Relaxed structures from a DFT study of Al(CH3)3 adsorbed on Al-terminated RuAl(100) precovered with 14.9 Al per nm²

They can include metastable forms and reference structures, such as a clean host or a free molecule. Learned potentials proposed many of the starting structures, and made any amorphous part.

A slab (Al65C3H9Ru36), relaxed in rev-vdW-DF2 with the first 48 atoms held:
113
Lattice="10.7907 0 0 -4.1503 9.9606 0 0 0 30" pbc="T T F"
Al 0 0 6
Al 4.15 0.83 6
Al 8.3 1.66 6
Al 1.66 2.49 6
Al 5.81 3.32 6
Al -0.83 4.15 6
Al 3.32 4.98 6
Al 7.471 5.81 6
Al 0.83 6.64 6
Al 4.98 7.471 6
Al -1.66 8.3 6
Al 2.49 9.131 6
Ru 2.075 0.415 7.496
Ru 6.225 1.245 7.496
Ru -0.415 2.075 7.496
Ru 3.735 2.905 7.496
Ru 7.886 3.735 7.496
Ru 1.245 4.565 7.496
Ru 5.395 5.395 7.496
Ru -1.245 6.225 7.496
Ru 2.905 7.056 7.496
Ru 7.055 7.886 7.496
Ru 0.415 8.716 7.496
Ru 4.565 9.546 7.496
Al 0 0 8.993
Al 4.15 0.83 8.993
Al 8.3 1.66 8.993
Al 1.66 2.49 8.993
Al 5.81 3.32 8.993
Al -0.83 4.15 8.993
Al 3.32 4.98 8.993
Al 7.471 5.81 8.993
Al 0.83 6.64 8.993
Al 4.98 7.471 8.993
Al -1.66 8.3 8.993
Al 2.49 9.131 8.993
Ru 2.075 0.415 10.489
Ru 6.225 1.245 10.489
Ru -0.415 2.075 10.489
Ru 3.735 2.905 10.489
Ru 7.886 3.735 10.489
Ru 1.245 4.565 10.489
Ru 5.395 5.395 10.489
Ru -1.245 6.225 10.489
Ru 2.905 7.056 10.489
Ru 7.055 7.886 10.489
Ru 0.415 8.716 10.489
Ru 4.565 9.546 10.489
Al 5.786 3.346 11.95
Al 0.007 0.012 12.009
Al 4.11 0.844 11.956
Al 8.346 1.64 11.961
Al 1.651 2.478 11.999
Al -0.801 4.118 11.957
Al 3.324 4.988 11.994
Al 7.433 5.827 11.954
Al 0.864 6.628 11.95
Al 4.977 7.466 11.994
Al -1.695 8.335 11.959
Al 2.521 9.103 11.956
Ru 6.231 1.243 13.404
Ru 7.89 3.73 13.43
Ru -1.25 6.23 13.404
Ru 0.408 8.717 13.43
Ru 3.736 2.909 13.534
Ru 1.248 4.567 13.538
Ru 2.072 0.419 13.631
Ru -0.41 2.073 13.637
Ru 5.392 5.389 13.582
Ru 2.902 7.05 13.584
Ru 7.048 7.894 13.557
Ru 4.576 9.541 13.565
Al 4.237 0.806 14.767
Al 8.223 1.681 14.789
Al 5.87 3.26 14.761
Al -0.887 4.223 14.766
Al 7.537 5.783 14.758
Al 0.751 6.673 14.761
Al -1.614 8.238 14.786
Al 2.436 9.181 14.761
Al 1.689 2.53 14.89
Al 3.31 4.962 14.927
Al 4.981 7.464 14.878
Al 6.631 9.94 14.962
Al 2.315 0.331 16.615
Al -0.583 2.271 16.616
Al 5.577 5.256 16.567
Al 2.708 7.169 16.57
Al 3.961 2.763 16.659
Al 1.032 4.717 16.654
Al 7.14 7.748 16.669
Al 4.401 9.568 16.666
Al 6.261 1.213 16.834
Al 7.881 3.739 16.762
Al -1.287 6.246 16.831
Al 0.418 8.711 16.765
Al 0.061 0.108 18.019
Al 3.321 4.978 17.999
Al 1.692 2.539 18.142
Al 4.829 7.241 18.239
H -2.547 7.175 20.035
C 1.622 2.424 20.124
Al 6.083 8.629 20.156
H 2.087 1.486 20.465
H 0.577 2.439 20.471
H 2.159 3.27 20.581
H 8.125 0.08 20.744
C -3.141 7.63 20.843
C 4.782 9.562 21.319
H -2.477 8.304 21.409
H 7.336 6.824 21.527
H 9.441 0.385 21.904
H 4.32 8.861 22.033

A slab (Al65C3H9Ru36), relaxed in rev-vdW-DF2 with the first 48 atoms held:
113
Lattice="10.7907 0 0 -4.1503 9.9606 0 0 0 30" pbc="T T F"
Al 0 0 6
Al 4.15 0.83 6
Al 8.3 1.66 6
Al 1.66 2.49 6
Al 5.81 3.32 6
Al -0.83 4.15 6
Al 3.32 4.98 6
Al 7.471 5.81 6
Al 0.83 6.64 6
Al 4.98 7.471 6
Al -1.66 8.3 6
Al 2.49 9.131 6
Ru 2.075 0.415 7.496
Ru 6.225 1.245 7.496
Ru -0.415 2.075 7.496
Ru 3.735 2.905 7.496
Ru 7.886 3.735 7.496
Ru 1.245 4.565 7.496
Ru 5.395 5.395 7.496
Ru -1.245 6.225 7.496
Ru 2.905 7.056 7.496
Ru 7.055 7.886 7.496
Ru 0.415 8.716 7.496
Ru 4.565 9.546 7.496
Al 0 0 8.993
Al 4.15 0.83 8.993
Al 8.3 1.66 8.993
Al 1.66 2.49 8.993
Al 5.81 3.32 8.993
Al -0.83 4.15 8.993
Al 3.32 4.98 8.993
Al 7.471 5.81 8.993
Al 0.83 6.64 8.993
Al 4.98 7.471 8.993
Al -1.66 8.3 8.993
Al 2.49 9.131 8.993
Ru 2.075 0.415 10.489
Ru 6.225 1.245 10.489
Ru -0.415 2.075 10.489
Ru 3.735 2.905 10.489
Ru 7.886 3.735 10.489
Ru 1.245 4.565 10.489
Ru 5.395 5.395 10.489
Ru -1.245 6.225 10.489
Ru 2.905 7.056 10.489
Ru 7.055 7.886 10.489
Ru 0.415 8.716 10.489
Ru 4.565 9.546 10.489
Al 10.787 0 11.994
Al 4.125 0.85 11.952
Al 8.329 1.639 11.958
Al 1.659 2.497 11.994
Al 5.782 3.335 11.951
Al -0.8 4.132 11.958
Al 3.313 4.978 11.993
Al 7.447 5.832 11.952
Al 0.858 6.619 11.958
Al 4.979 7.475 11.992
Al -1.689 8.315 11.954
Al 2.521 9.113 11.957
Ru 6.224 1.246 13.432
Ru 7.882 3.735 13.427
Ru -1.248 6.227 13.434
Ru 0.413 8.72 13.427
Ru 2.07 0.418 13.547
Ru 5.392 5.399 13.539
Ru -0.408 2.07 13.574
Ru 3.733 2.906 13.571
Ru 1.249 4.563 13.594
Ru 2.912 7.051 13.572
Ru 7.047 7.89 13.573
Ru 4.573 9.539 13.579
Al 4.199 0.787 14.773
Al 8.24 1.698 14.769
Al 5.868 3.293 14.769
Al -0.903 4.186 14.767
Al 7.517 5.771 14.769
Al 0.768 6.695 14.765
Al -1.606 8.27 14.77
Al 2.431 9.172 14.769
Al 0.013 0 14.923
Al 1.67 2.474 14.912
Al 3.342 4.979 14.907
Al 4.985 7.454 14.921
Al -0.615 2.196 16.643
Al 3.962 2.761 16.639
Al 1.045 4.7 16.575
Al 2.714 7.194 16.639
Al 4.373 9.67 16.639
Al 2.296 0.255 16.703
Al 5.627 5.245 16.7
Al 7.261 7.748 16.661
Al 6.236 1.239 16.777
Al 7.895 3.724 16.782
Al -1.241 6.224 16.764
Al 0.427 8.711 16.788
Al 1.671 2.52 18.088
Al 3.291 4.967 18.089
Al 4.977 7.467 18.137
Al 6.633 9.959 18.147
H -1.03 4.177 19.413
H 1.036 6.836 19.544
C -0.525 3.788 20.314
H -0.687 2.7 20.352
C 1.519 6.371 20.42
Al 1.371 4.38 20.479
H 2.53 6.793 20.52
H -1.048 4.229 21.185
H 0.942 6.698 21.308
H 2.543 2.277 21.505
H 3.676 3.646 21.469
C 2.623 3.368 21.629
H 2.389 3.59 22.686

A slab (Al65C3H9Ru36), relaxed in rev-vdW-DF2 with the first 48 atoms held:
113
Lattice="10.7907 0 0 -4.1503 9.9606 0 0 0 30" pbc="T T F"
Al 0 0 6
Al 4.15 0.83 6
Al 8.3 1.66 6
Al 1.66 2.49 6
Al 5.81 3.32 6
Al -0.83 4.15 6
Al 3.32 4.98 6
Al 7.471 5.81 6
Al 0.83 6.64 6
Al 4.98 7.471 6
Al -1.66 8.3 6
Al 2.49 9.131 6
Ru 2.075 0.415 7.496
Ru 6.225 1.245 7.496
Ru -0.415 2.075 7.496
Ru 3.735 2.905 7.496
Ru 7.886 3.735 7.496
Ru 1.245 4.565 7.496
Ru 5.395 5.395 7.496
Ru -1.245 6.225 7.496
Ru 2.905 7.056 7.496
Ru 7.055 7.886 7.496
Ru 0.415 8.716 7.496
Ru 4.565 9.546 7.496
Al 0 0 8.993
Al 4.15 0.83 8.993
Al 8.3 1.66 8.993
Al 1.66 2.49 8.993
Al 5.81 3.32 8.993
Al -0.83 4.15 8.993
Al 3.32 4.98 8.993
Al 7.471 5.81 8.993
Al 0.83 6.64 8.993
Al 4.98 7.471 8.993
Al -1.66 8.3 8.993
Al 2.49 9.131 8.993
Ru 2.075 0.415 10.489
Ru 6.225 1.245 10.489
Ru -0.415 2.075 10.489
Ru 3.735 2.905 10.489
Ru 7.886 3.735 10.489
Ru 1.245 4.565 10.489
Ru 5.395 5.395 10.489
Ru -1.245 6.225 10.489
Ru 2.905 7.056 10.489
Ru 7.055 7.886 10.489
Ru 0.415 8.716 10.489
Ru 4.565 9.546 10.489
Al -1.684 8.326 11.95
Al 0.004 0.007 11.994
Al 4.113 0.847 11.954
Al 8.335 1.647 11.95
Al 1.656 2.486 11.994
Al 5.776 3.354 11.96
Al -0.799 4.122 11.956
Al 3.327 4.992 12.009
Al 7.43 5.824 11.956
Al 0.875 6.621 11.961
Al 4.971 7.458 11.999
Al 2.519 9.098 11.957
Ru 6.221 1.25 13.403
Ru 7.878 3.737 13.43
Ru -1.24 6.223 13.404
Ru 0.419 8.71 13.43
Ru 7.056 7.889 13.534
Ru 4.568 9.548 13.538
Ru 2.072 0.409 13.583
Ru -0.419 2.07 13.585
Ru 3.728 2.913 13.558
Ru 1.255 4.561 13.564
Ru 5.392 5.399 13.632
Ru 2.91 7.054 13.637
Al 4.217 0.802 14.759
Al 8.221 1.693 14.761
Al 5.857 3.257 14.787
Al -0.884 4.201 14.761
Al 7.558 5.787 14.767
Al 0.752 6.661 14.789
Al -1.601 8.241 14.761
Al 2.433 9.204 14.767
Al 1.659 2.484 14.878
Al 5.01 7.511 14.89
Al 6.63 9.942 14.927
Al 3.31 4.959 14.962
Al 2.257 0.276 16.567
Al -0.614 2.188 16.568
Al 5.638 5.312 16.616
Al 2.736 7.25 16.615
Al 3.819 2.766 16.67
Al 1.082 4.588 16.666
Al 7.281 7.743 16.659
Al 4.351 9.698 16.653
Al 6.183 1.266 16.835
Al 7.889 3.731 16.765
Al -1.209 6.193 16.836
Al 0.41 8.719 16.764
Al 3.386 5.088 18.017
Al 6.639 9.958 17.998
Al 5.011 7.521 18.142
Al 1.505 2.26 18.237
C 4.93 7.413 20.123
H 4.831 2.232 20.165
Al 2.681 3.702 20.162
H 5.412 6.487 20.472
H 3.882 7.407 20.462
H 0.558 5.139 20.619
H 5.444 8.272 20.58
C 4.213 2.715 20.937
C 1.332 4.668 21.242
H 4.861 3.402 21.506
H 3.866 1.933 21.631
H 1.818 5.461 21.834
H 0.831 3.986 21.948

A slab (Al65C3H9Ru36), relaxed in rev-vdW-DF2 with the first 48 atoms held:
113
Lattice="10.7907 0 0 -4.1503 9.9606 0 0 0 30" pbc="T T F"
Al 0 0 6
Al 4.15 0.83 6
Al 8.3 1.66 6
Al 1.66 2.49 6
Al 5.81 3.32 6
Al -0.83 4.15 6
Al 3.32 4.98 6
Al 7.471 5.81 6
Al 0.83 6.64 6
Al 4.98 7.471 6
Al -1.66 8.3 6
Al 2.49 9.131 6
Ru 2.075 0.415 7.496
Ru 6.225 1.245 7.496
Ru -0.415 2.075 7.496
Ru 3.735 2.905 7.496
Ru 7.886 3.735 7.496
Ru 1.245 4.565 7.496
Ru 5.395 5.395 7.496
Ru -1.245 6.225 7.496
Ru 2.905 7.056 7.496
Ru 7.055 7.886 7.496
Ru 0.415 8.716 7.496
Ru 4.565 9.546 7.496
Al 0 0 8.993
Al 4.15 0.83 8.993
Al 8.3 1.66 8.993
Al 1.66 2.49 8.993
Al 5.81 3.32 8.993
Al -0.83 4.15 8.993
Al 3.32 4.98 8.993
Al 7.471 5.81 8.993
Al 0.83 6.64 8.993
Al 4.98 7.471 8.993
Al -1.66 8.3 8.993
Al 2.49 9.131 8.993
Ru 2.075 0.415 10.489
Ru 6.225 1.245 10.489
Ru -0.415 2.075 10.489
Ru 3.735 2.905 10.489
Ru 7.886 3.735 10.489
Ru 1.245 4.565 10.489
Ru 5.395 5.395 10.489
Ru -1.245 6.225 10.489
Ru 2.905 7.056 10.489
Ru 7.055 7.886 10.489
Ru 0.415 8.716 10.489
Ru 4.565 9.546 10.489
Al -0.001 0.005 11.992
Al 4.121 0.845 11.954
Al 8.331 1.642 11.957
Al 1.656 2.49 11.994
Al 5.785 3.34 11.952
Al -0.801 4.129 11.957
Al 3.319 4.987 11.994
Al 7.442 5.825 11.951
Al 0.86 6.622 11.958
Al 4.974 7.468 11.993
Al -1.683 8.322 11.952
Al 2.518 9.11 11.958
Ru 6.224 1.249 13.428
Ru 7.884 3.736 13.432
Ru -1.249 6.225 13.428
Ru 0.411 8.717 13.434
Ru 3.73 2.909 13.548
Ru 7.052 7.889 13.538
Ru 2.067 0.42 13.573
Ru -0.407 2.069 13.579
Ru 1.252 4.56 13.574
Ru 5.393 5.396 13.572
Ru 2.909 7.053 13.593
Ru 4.573 9.541 13.572
Al 4.204 0.8 14.77
Al 8.242 1.701 14.769
Al 5.86 3.278 14.773
Al -0.89 4.188 14.769
Al 7.528 5.784 14.769
Al 0.757 6.676 14.767
Al -1.614 8.261 14.769
Al 2.429 9.184 14.765
Al 1.673 2.49 14.923
Al 3.329 4.965 14.912
Al 5.002 7.469 14.906
Al 6.646 9.944 14.921
Al -0.608 2.2 16.639
Al 1.045 4.688 16.646
Al 5.623 5.252 16.64
Al 2.705 7.19 16.576
Al 4.374 9.683 16.638
Al 2.281 0.277 16.66
Al 3.956 2.746 16.703
Al 7.286 7.735 16.7
Al 6.238 1.241 16.788
Al 7.896 3.73 16.777
Al -1.236 6.215 16.781
Al 0.42 8.714 16.763
Al 1.653 2.487 18.148
Al 3.333 5.01 18.089
Al 4.95 7.457 18.091
Al 6.637 9.957 18.135
H 0.637 6.708 19.408
H 2.744 9.345 19.569
H 0.96 5.221 20.339
C 1.133 6.307 20.309
C 3.219 8.862 20.439
Al 3.036 6.873 20.481
H 4.238 9.265 20.543
H 0.612 6.749 21.18
H 2.65 9.189 21.332
H 4.183 4.747 21.492
H 5.332 6.103 21.462
C 4.275 5.836 21.623
H 4.046 6.053 22.683

A slab (Al65C3H9Ru36), relaxed in rev-vdW-DF2 with the first 48 atoms held:
113
Lattice="10.7907 0 0 -4.1503 9.9606 0 0 0 30" pbc="T T F"
Al 0 0 6
Al 4.15 0.83 6
Al 8.3 1.66 6
Al 1.66 2.49 6
Al 5.81 3.32 6
Al -0.83 4.15 6
Al 3.32 4.98 6
Al 7.471 5.81 6
Al 0.83 6.64 6
Al 4.98 7.471 6
Al -1.66 8.3 6
Al 2.49 9.131 6
Ru 2.075 0.415 7.496
Ru 6.225 1.245 7.496
Ru -0.415 2.075 7.496
Ru 3.735 2.905 7.496
Ru 7.886 3.735 7.496
Ru 1.245 4.565 7.496
Ru 5.395 5.395 7.496
Ru -1.245 6.225 7.496
Ru 2.905 7.056 7.496
Ru 7.055 7.886 7.496
Ru 0.415 8.716 7.496
Ru 4.565 9.546 7.496
Al 0 0 8.993
Al 4.15 0.83 8.993
Al 8.3 1.66 8.993
Al 1.66 2.49 8.993
Al 5.81 3.32 8.993
Al -0.83 4.15 8.993
Al 3.32 4.98 8.993
Al 7.471 5.81 8.993
Al 0.83 6.64 8.993
Al 4.98 7.471 8.993
Al -1.66 8.3 8.993
Al 2.49 9.131 8.993
Ru 2.075 0.415 10.489
Ru 6.225 1.245 10.489
Ru -0.415 2.075 10.489
Ru 3.735 2.905 10.489
Ru 7.886 3.735 10.489
Ru 1.245 4.565 10.489
Ru 5.395 5.395 10.489
Ru -1.245 6.225 10.489
Ru 2.905 7.056 10.489
Ru 7.055 7.886 10.489
Ru 0.415 8.716 10.489
Ru 4.565 9.546 10.489
Al 5.782 3.341 11.95
Al 7.44 5.828 11.949
Al 0.86 6.622 11.945
Al 2.518 9.111 11.944
Al -0.001 0.002 11.999
Al 4.115 0.857 11.953
Al 8.339 1.638 11.956
Al 1.658 2.491 11.999
Al -0.794 4.123 11.956
Al 3.32 4.977 11.992
Al 4.983 7.471 11.991
Al -1.698 8.323 11.953
Ru 6.227 1.246 13.419
Ru 7.905 3.722 13.421
Ru -1.245 6.223 13.419
Ru 0.399 8.727 13.411
Ru 2.059 0.426 13.582
Ru -0.399 2.064 13.611
Ru 3.731 2.906 13.58
Ru 1.246 4.564 13.563
Ru 5.394 5.396 13.568
Ru 2.909 7.053 13.563
Ru 7.053 7.889 13.579
Ru 4.567 9.545 13.558
Al 5.893 3.277 14.742
Al 7.542 5.75 14.741
Al 0.761 6.699 14.731
Al 2.412 9.173 14.731
Al 4.206 0.79 14.773
Al 8.243 1.69 14.787
Al -0.881 4.191 14.788
Al -1.601 8.264 14.772
Al 1.672 2.516 14.931
Al 3.316 4.987 14.905
Al 4.973 7.474 14.904
Al 6.62 9.939 14.93
Al 5.604 5.258 16.541
Al 2.69 7.2 16.54
Al 4.003 2.827 16.591
Al 1.035 4.853 16.646
Al 7.229 7.668 16.586
Al 4.222 9.632 16.648
Al 2.254 0.296 16.685
Al -0.622 2.205 16.735
Al 0.397 8.727 16.746
Al 6.2 1.258 16.773
Al 7.893 3.73 16.797
Al -1.267 6.244 16.772
Al 1.755 2.696 17.946
Al 3.371 5.06 18.005
Al 4.927 7.395 18.004
Al 6.492 9.787 17.95
Al 1.994 0.478 19.398
H 1.267 3.375 20.078
H 0.252 9.954 20.148
H 5.716 9.951 20.116
C 1.916 2.485 20.154
H -0.711 8.465 20.183
C -4.004 9.685 20.169
H 6.856 8.602 20.343
H 2.935 2.834 20.374
C -0.736 9.542 20.41
H 0.47 0.235 21.097
H 1.522 1.988 21.062
H -0.877 9.659 21.498
